Relaxed structures from a DFT study of Be on Ga's site at the antiphase boundary on (110) in GaSb (F-43m)

They can include metastable forms, forms that only their symmetry keeps from distorting, and reference structures, such as a clean host or a free molecule. Many lattices were held, and may come from another functional. Learned potentials proposed many of the starting structures, and made any amorphous part.

A periodic cell with the fault and a point defect at one site (1 Be, 63 Ga and 64 Sb atoms, charge -1), relaxed in r2SCAN:
128
Lattice="8.673 -6.1327 0 8.673 6.1327 0 0 0 34.7238" pbc="T T T"
Ga 6.505 -3.027 1.106
Ga 10.843 -3.027 1.106
Sb 4.341 -1.484 1.096
Sb 8.674 -1.489 1.091
Sb 13.007 -1.483 1.095
Ga 6.505 3.113 1.103
Ga 10.842 3.114 1.103
Sb 8.673 4.648 1.103
Ga 8.673 -6.116 3.305
Sb 6.51 -4.561 3.27
Sb 10.837 -4.561 3.27
Ga 4.343 0.049 3.276
Ga 8.673 0.042 3.269
Ga 13.004 0.05 3.276
Sb 6.513 1.591 3.275
Sb 10.833 1.591 3.275
Sb 4.341 -1.483 5.438
Sb 8.674 -1.489 5.432
Sb 13.005 -1.482 5.438
Ga 6.54 3.172 5.426
Ga 10.805 3.172 5.425
Ga 6.502 -3.029 5.455
Ga 10.845 -3.029 5.455
Sb 8.672 4.744 5.55
Sb 2.052 1.408 7.507
Sb 15.295 1.408 7.506
Sb 6.487 1.498 7.507
Sb 10.858 1.498 7.507
Be 8.674 -6.098 7.575
Ga 4.296 -0.033 7.685
Ga 8.673 -0.045 7.681
Ga 13.051 -0.031 7.685
Ga 8.673 4.811 9.401
Ga 4.33 -1.509 9.623
Ga 8.673 -1.494 9.638
Ga 13.016 -1.508 9.623
Sb 6.509 -3.054 9.8
Sb 10.838 -3.054 9.8
Sb 6.557 3.142 9.813
Sb 10.789 3.142 9.813
Sb 8.673 6.039 11.838
Sb 4.342 -0.063 11.883
Sb 8.673 -0.06 11.896
Sb 13.004 -0.063 11.883
Ga 2.153 1.45 11.91
Ga 15.194 1.45 11.911
Ga 6.506 1.478 11.895
Ga 10.84 1.478 11.895
Ga 8.673 4.566 14.04
Sb 6.505 -3.115 14.067
Sb 10.842 -3.115 14.067
Ga 4.339 -1.572 14.061
Ga 8.673 -1.579 14.066
Ga 13.007 -1.572 14.061
Sb 6.505 3.025 14.066
Sb 10.841 3.026 14.066
Sb 4.338 -0.046 16.244
Sb 8.674 -0.046 16.245
Sb 13.008 -0.046 16.244
Ga 2.168 1.489 16.235
Ga 6.506 1.492 16.233
Ga 10.841 1.493 16.232
Ga 15.179 1.489 16.235
Sb 8.673 6.085 16.233
Sb 6.506 -3.114 18.414
Sb 10.841 -3.115 18.414
Ga 4.338 -1.577 18.412
Ga 8.674 -1.576 18.413
Ga 13.009 -1.577 18.412
Sb 6.505 3.02 18.413
Sb 10.842 3.02 18.413
Ga 8.673 4.558 18.405
Sb 4.338 -0.046 20.591
Sb 8.674 -0.047 20.592
Sb 13.009 -0.046 20.591
Ga 2.168 1.491 20.585
Ga 6.506 1.492 20.584
Ga 10.841 1.493 20.584
Ga 15.179 1.491 20.585
Sb 8.674 6.085 20.587
Ga 4.338 -1.602 22.746
Ga 8.674 -1.602 22.746
Ga 13.01 -1.602 22.746
Ga 8.674 4.531 22.744
Sb 6.506 -3.135 22.773
Sb 10.842 -3.135 22.773
Sb 6.505 2.999 22.772
Sb 10.842 2.999 22.772
Sb 8.674 -6.103 24.86
Sb 4.338 0.03 24.86
Sb 8.674 0.031 24.86
Sb 13.01 0.03 24.86
Ga 6.506 -4.545 25.042
Ga 10.842 -4.545 25.042
Ga 6.506 1.588 25.042
Ga 10.842 1.588 25.042
Ga 6.506 -3.129 27.02
Ga 10.843 -3.129 27.021
Ga 6.506 3.005 27.02
Ga 10.843 3.005 27.02
Sb 4.338 -1.571 27.202
Sb 8.674 -1.571 27.202
Sb 13.01 -1.571 27.202
Sb 8.674 4.562 27.203
Ga 8.674 -6.071 29.319
Sb 6.507 -4.539 29.29
Sb 10.842 -4.539 29.29
Ga 4.338 0.064 29.316
Ga 8.674 0.062 29.316
Ga 13.01 0.064 29.316
Sb 6.507 1.595 29.29
Sb 10.842 1.595 29.29
Ga 6.507 -3.03 31.477
Ga 10.843 -3.03 31.477
Sb 4.339 -1.491 31.471
Sb 8.675 -1.491 31.472
Sb 13.01 -1.491 31.471
Ga 6.506 3.104 31.477
Ga 10.843 3.104 31.477
Sb 8.674 4.642 31.476
Sb 6.505 -4.555 33.649
Sb 10.843 -4.555 33.65
Ga 4.339 0.041 33.648
Ga 8.674 0.042 33.649
Ga 13.009 0.041 33.648
Sb 6.506 1.58 33.649
Sb 10.842 1.58 33.649
Ga 8.674 -6.091 33.656

A periodic cell with the fault and a point defect at one site (1 Be, 63 Ga and 64 Sb atoms, charge -1), relaxed in r2SCAN:
128
Lattice="8.673 -6.1327 0 8.673 6.1327 0 0 0 34.7238" pbc="T T T"
Ga 6.5 -3.016 1.114
Sb 4.332 -1.473 1.101
Sb 8.677 -1.49 1.1
Sb 13.008 -1.49 1.1
Ga 6.512 3.117 1.114
Ga 10.843 3.117 1.099
Sb 8.68 4.659 1.101
Ga 10.842 -3.04 1.152
Ga 8.717 -6.044 3.262
Sb 6.501 -4.568 3.268
Ga 8.675 0.017 3.299
Ga 13.01 0.017 3.3
Ga 4.293 0.089 3.262
Sb 6.51 1.564 3.268
Sb 10.842 1.565 3.251
Sb 10.842 -4.462 3.39
Ga 6.552 -2.96 5.393
Be 10.843 -2.992 5.394
Sb 8.81 -1.573 5.41
Sb 12.875 -1.572 5.411
Sb 4.349 -1.468 5.414
Ga 10.842 3.144 5.391
Ga 6.458 3.172 5.393
Sb 8.661 4.664 5.413
Sb 10.841 -4.537 7.352
Sb 6.504 1.481 7.467
Sb 10.842 1.482 7.483
Sb 15.18 1.482 7.467
Ga 8.672 -0.083 7.613
Ga 13.012 -0.083 7.615
Ga 0.056 -0.008 7.649
Ga 4.282 -0.008 7.651
Ga 4.329 -1.465 9.604
Ga 8.679 -1.482 9.607
Ga 13.005 -1.483 9.608
Ga 8.682 4.669 9.603
Sb 6.497 -3.029 9.796
Sb 10.842 -3.048 9.773
Sb 6.514 3.104 9.795
Sb 10.842 3.1 9.811
Sb 4.339 -0.064 11.888
Sb 8.672 -0.07 11.885
Sb 13.012 -0.071 11.886
Ga 2.169 1.465 11.889
Ga 6.509 1.469 11.902
Ga 10.842 1.459 11.91
Ga 15.175 1.469 11.902
Sb 8.671 6.069 11.887
Sb 6.504 -3.114 14.07
Sb 10.842 -3.115 14.059
Ga 4.337 -1.574 14.067
Ga 8.674 -1.577 14.065
Ga 13.01 -1.576 14.066
Sb 6.506 3.019 14.07
Sb 10.842 3.02 14.07
Ga 8.673 4.558 14.065
Sb 8.674 -0.05 16.246
Sb 4.336 -0.048 16.248
Sb 13.009 -0.05 16.247
Ga 2.168 1.49 16.233
Ga 6.506 1.487 16.239
Ga 10.841 1.489 16.24
Ga 15.178 1.487 16.239
Sb 8.674 6.084 16.247
Sb 6.505 -3.116 18.417
Sb 10.842 -3.116 18.414
Ga 4.337 -1.578 18.419
Ga 8.674 -1.579 18.417
Ga 13.01 -1.578 18.419
Sb 6.506 3.017 18.417
Sb 10.842 3.017 18.418
Ga 8.674 4.555 18.418
Sb 4.337 -0.047 20.595
Sb 8.674 -0.048 20.594
Sb 13.01 -0.048 20.595
Ga 2.169 1.491 20.59
Ga 6.506 1.491 20.591
Ga 10.842 1.49 20.592
Ga 15.178 1.491 20.591
Sb 8.673 6.085 20.594
Sb 6.505 -3.134 22.777
Sb 10.842 -3.135 22.778
Ga 4.337 -1.602 22.753
Ga 8.674 -1.602 22.753
Ga 13.01 -1.603 22.753
Sb 6.506 2.998 22.777
Sb 10.842 2.999 22.777
Ga 8.674 4.531 22.753
Sb 8.674 -6.101 24.865
Sb 4.338 0.031 24.865
Sb 8.674 0.031 24.865
Sb 13.01 0.03 24.865
Ga 6.505 -4.544 25.05
Ga 6.506 1.589 25.05
Ga 10.843 1.589 25.049
Ga 10.843 -4.544 25.052
Ga 6.505 -3.126 27.027
Ga 10.843 -3.127 27.031
Ga 6.506 3.007 27.027
Ga 10.842 3.007 27.026
Sb 4.337 -1.568 27.209
Sb 8.674 -1.569 27.208
Sb 13.011 -1.569 27.209
Sb 8.674 4.565 27.208
Ga 8.675 -6.066 29.324
Sb 6.506 -4.535 29.296
Sb 10.842 -4.533 29.303
Ga 4.337 0.068 29.324
Ga 8.675 0.065 29.324
Ga 13.01 0.067 29.324
Sb 6.507 1.598 29.296
Sb 10.842 1.599 29.295
Ga 6.505 -3.025 31.484
Ga 10.843 -3.027 31.497
Sb 4.338 -1.485 31.477
Sb 8.674 -1.489 31.478
Sb 13.011 -1.489 31.477
Ga 6.507 3.108 31.485
Ga 10.843 3.108 31.484
Sb 8.675 4.647 31.478
Ga 8.675 -6.083 33.656
Sb 6.503 -4.548 33.656
Sb 10.843 -4.547 33.673
Ga 4.337 0.05 33.655
Ga 8.673 0.041 33.659
Ga 13.013 0.041 33.659
Sb 6.509 1.584 33.656
Sb 10.843 1.578 33.65

A periodic cell with the fault and a point defect at one site (1 Be, 63 Ga and 64 Sb atoms, charge -1), relaxed in r2SCAN:
128
Lattice="8.673 -6.1327 0 8.673 6.1327 0 0 0 34.7238" pbc="T T T"
Ga 6.507 -3.044 1.132
Ga 10.842 -3.043 1.132
Sb 4.343 -1.495 1.096
Sb 8.674 -1.496 1.08
Sb 13.006 -1.495 1.096
Ga 6.551 3.164 1.096
Ga 10.798 3.164 1.096
Sb 8.674 4.746 1.216
Be 8.675 -6.073 3.234
Sb 6.64 -4.651 3.237
Sb 10.709 -4.65 3.237
Ga 4.293 0.087 3.237
Ga 8.675 0.058 3.236
Ga 13.056 0.087 3.236
Sb 6.495 1.586 3.238
Sb 10.854 1.587 3.238
Ga 6.507 -3.023 5.326
Ga 10.841 -3.023 5.327
Sb 8.674 4.764 5.261
Sb 4.344 -1.481 5.385
Sb 8.674 -1.481 5.399
Sb 13.005 -1.481 5.385
Ga 6.55 3.184 5.365
Ga 10.798 3.184 5.365
Sb 2.165 1.491 7.463
Sb 6.512 1.511 7.46
Sb 10.837 1.511 7.46
Sb 15.184 1.491 7.462
Ga 4.344 -0.052 7.637
Ga 8.674 -0.05 7.649
Ga 13.004 -0.052 7.637
Ga 8.674 6.046 7.594
Ga 4.342 -1.476 9.614
Ga 8.674 -1.482 9.618
Ga 13.007 -1.476 9.614
Ga 8.674 4.657 9.594
Sb 6.506 -3.04 9.804
Sb 10.843 -3.04 9.804
Sb 6.505 3.101 9.808
Sb 10.843 3.101 9.808
Sb 4.338 -0.07 11.893
Sb 8.674 -0.069 11.893
Sb 13.01 -0.069 11.893
Ga 2.169 1.461 11.912
Ga 6.505 1.464 11.912
Ga 10.843 1.464 11.912
Ga 15.18 1.461 11.912
Sb 8.674 6.062 11.88
Sb 6.506 -3.116 14.075
Sb 10.841 -3.116 14.075
Ga 4.338 -1.578 14.074
Ga 8.674 -1.577 14.073
Ga 13.01 -1.578 14.074
Sb 6.506 3.018 14.076
Sb 10.842 3.018 14.076
Ga 8.674 4.557 14.065
Ga 2.168 1.486 16.246
Ga 6.506 1.487 16.247
Ga 10.841 1.487 16.247
Ga 15.179 1.486 16.246
Sb 8.674 6.081 16.249
Sb 4.338 -0.05 16.253
Sb 8.674 -0.051 16.254
Sb 13.01 -0.05 16.253
Sb 6.505 -3.118 18.423
Sb 10.841 -3.118 18.423
Ga 4.337 -1.579 18.425
Ga 8.673 -1.581 18.425
Ga 13.009 -1.58 18.425
Sb 6.505 3.016 18.423
Sb 10.842 3.016 18.423
Ga 8.673 4.553 18.423
Sb 8.673 -0.05 20.601
Sb 4.337 -0.05 20.601
Sb 13.009 -0.05 20.601
Ga 2.168 1.488 20.598
Ga 6.505 1.489 20.598
Ga 10.841 1.489 20.598
Ga 15.178 1.488 20.598
Sb 8.673 6.082 20.6
Sb 6.505 -3.138 22.783
Sb 10.841 -3.138 22.783
Ga 4.337 -1.605 22.76
Ga 8.673 -1.605 22.76
Ga 13.009 -1.605 22.76
Sb 6.505 2.996 22.783
Sb 10.841 2.996 22.783
Ga 8.673 4.528 22.761
Sb 8.673 -6.105 24.873
Sb 4.337 0.028 24.871
Sb 8.673 0.029 24.87
Sb 13.009 0.028 24.871
Ga 6.504 -4.547 25.057
Ga 10.842 -4.547 25.057
Ga 6.505 1.587 25.057
Ga 10.841 1.587 25.056
Ga 6.505 -3.128 27.034
Ga 10.842 -3.128 27.034
Ga 6.506 3.006 27.034
Ga 10.841 3.006 27.034
Sb 4.337 -1.571 27.214
Sb 8.673 -1.57 27.213
Sb 13.009 -1.571 27.214
Sb 8.673 4.563 27.219
Ga 8.674 -6.068 29.341
Sb 6.506 -4.536 29.302
Sb 10.842 -4.536 29.302
Ga 4.338 0.067 29.33
Ga 8.674 0.066 29.33
Ga 13.01 0.067 29.329
Sb 6.506 1.599 29.302
Sb 10.842 1.599 29.301
Ga 6.504 -3.027 31.492
Ga 10.845 -3.028 31.492
Sb 4.341 -1.483 31.484
Sb 8.674 -1.49 31.479
Sb 13.007 -1.483 31.484
Ga 6.506 3.113 31.489
Ga 10.843 3.113 31.489
Sb 8.674 4.649 31.499
Ga 8.674 -6.108 33.7
Sb 6.51 -4.555 33.658
Sb 10.839 -4.555 33.658
Ga 4.344 0.054 33.665
Ga 8.675 0.053 33.652
Ga 13.005 0.053 33.665
Sb 6.513 1.596 33.662
Sb 10.837 1.596 33.661

A periodic cell with the fault and a point defect at one site (1 Be, 63 Ga and 64 Sb atoms, charge -1), relaxed in r2SCAN:
128
Lattice="8.673 -6.1327 0 8.673 6.1327 0 0 0 34.7238" pbc="T T T"
Ga 6.55 -2.975 1.069
Be 10.842 -3.006 1.069
Sb 8.808 -1.581 1.065
Sb 12.875 -1.581 1.066
Sb 4.348 -1.476 1.067
Ga 10.841 3.13 1.069
Ga 6.459 3.157 1.07
Sb 8.661 4.656 1.066
Sb 10.841 -4.455 3.089
Ga 8.717 -6.038 3.21
Sb 6.5 -4.564 3.208
Ga 8.674 0.02 3.172
Ga 13.009 0.02 3.173
Ga 4.291 0.094 3.211
Sb 6.509 1.568 3.208
Sb 10.841 1.568 3.223
Ga 6.499 -2.99 5.347
Ga 10.842 -3.016 5.312
Ga 6.511 3.143 5.346
Sb 4.331 -1.455 5.379
Sb 8.677 -1.471 5.381
Sb 13.006 -1.471 5.381
Ga 10.841 3.142 5.36
Sb 8.679 4.679 5.378
Sb 2.168 1.501 7.453
Sb 6.507 1.502 7.466
Sb 10.842 1.496 7.471
Sb 15.176 1.502 7.466
Ga 4.335 -0.053 7.646
Ga 8.671 -0.06 7.642
Ga 13.012 -0.06 7.643
Ga 8.674 6.079 7.646
Ga 4.338 -1.476 9.622
Ga 8.674 -1.478 9.621
Ga 13.01 -1.479 9.621
Ga 8.673 4.658 9.622
Sb 6.505 -3.035 9.812
Sb 10.842 -3.037 9.801
Sb 6.506 3.098 9.811
Sb 10.842 3.099 9.811
Sb 4.337 -0.067 11.899
Sb 8.675 -0.069 11.897
Sb 13.009 -0.069 11.898
Ga 2.169 1.465 11.914
Ga 6.506 1.463 11.919
Ga 10.842 1.465 11.919
Ga 15.178 1.463 11.919
Sb 8.674 6.065 11.899
Sb 6.505 -3.114 14.081
Sb 10.842 -3.114 14.079
Ga 4.337 -1.575 14.081
Ga 8.674 -1.577 14.08
Ga 13.011 -1.576 14.081
Sb 6.506 3.019 14.081
Sb 10.842 3.019 14.082
Ga 8.674 4.557 14.08
Sb 8.674 -0.05 16.258
Sb 4.338 -0.049 16.259
Sb 13.011 -0.05 16.259
Ga 2.169 1.489 16.253
Ga 6.506 1.488 16.254
Ga 10.842 1.488 16.254
Ga 15.179 1.488 16.254
Sb 8.674 6.084 16.259
Sb 6.506 -3.117 18.429
Sb 10.843 -3.117 18.43
Ga 4.337 -1.579 18.433
Ga 8.674 -1.58 18.431
Ga 13.011 -1.579 18.433
Sb 6.506 3.016 18.429
Sb 10.843 3.016 18.429
Ga 8.674 4.554 18.431
Sb 8.675 -0.051 20.606
Sb 13.011 -0.05 20.607
Sb 4.338 -0.049 20.607
Ga 2.169 1.489 20.607
Ga 6.507 1.489 20.605
Ga 10.842 1.488 20.605
Ga 15.179 1.489 20.605
Sb 8.674 6.083 20.606
Sb 6.506 -3.137 22.789
Sb 10.843 -3.138 22.792
Ga 4.338 -1.605 22.766
Ga 8.675 -1.606 22.766
Ga 13.011 -1.606 22.767
Sb 6.507 2.995 22.789
Sb 10.843 2.996 22.788
Ga 8.675 4.528 22.765
Sb 8.675 -6.104 24.875
Sb 4.338 0.028 24.876
Sb 8.675 0.027 24.876
Sb 13.011 0.027 24.877
Ga 6.505 -4.548 25.064
Ga 10.843 -4.547 25.07
Ga 6.507 1.585 25.064
Ga 10.843 1.586 25.063
Ga 6.505 -3.128 27.04
Ga 6.507 3.005 27.04
Ga 10.843 3.006 27.04
Ga 10.843 -3.129 27.05
Sb 4.338 -1.569 27.22
Sb 8.674 -1.572 27.219
Sb 13.011 -1.572 27.22
Sb 8.674 4.563 27.219
Ga 8.675 -6.062 29.334
Sb 6.503 -4.532 29.308
Sb 10.842 -4.53 29.321
Ga 4.337 0.072 29.334
Ga 8.672 0.063 29.338
Ga 13.012 0.063 29.339
Sb 6.509 1.601 29.308
Sb 10.842 1.594 29.303
Ga 6.499 -3.017 31.498
Ga 10.841 -3.045 31.534
Sb 4.331 -1.474 31.489
Sb 8.677 -1.492 31.487
Sb 13.006 -1.492 31.488
Ga 6.511 3.116 31.498
Ga 10.842 3.116 31.484
Sb 8.68 4.659 31.489
Ga 8.717 -6.036 33.647
Ga 4.292 0.097 33.647
Sb 10.841 1.571 33.639
Sb 6.5 -4.562 33.655
Ga 8.674 0.023 33.684
Ga 13.009 0.023 33.685
Sb 6.509 1.571 33.655
Sb 10.841 -4.453 33.775
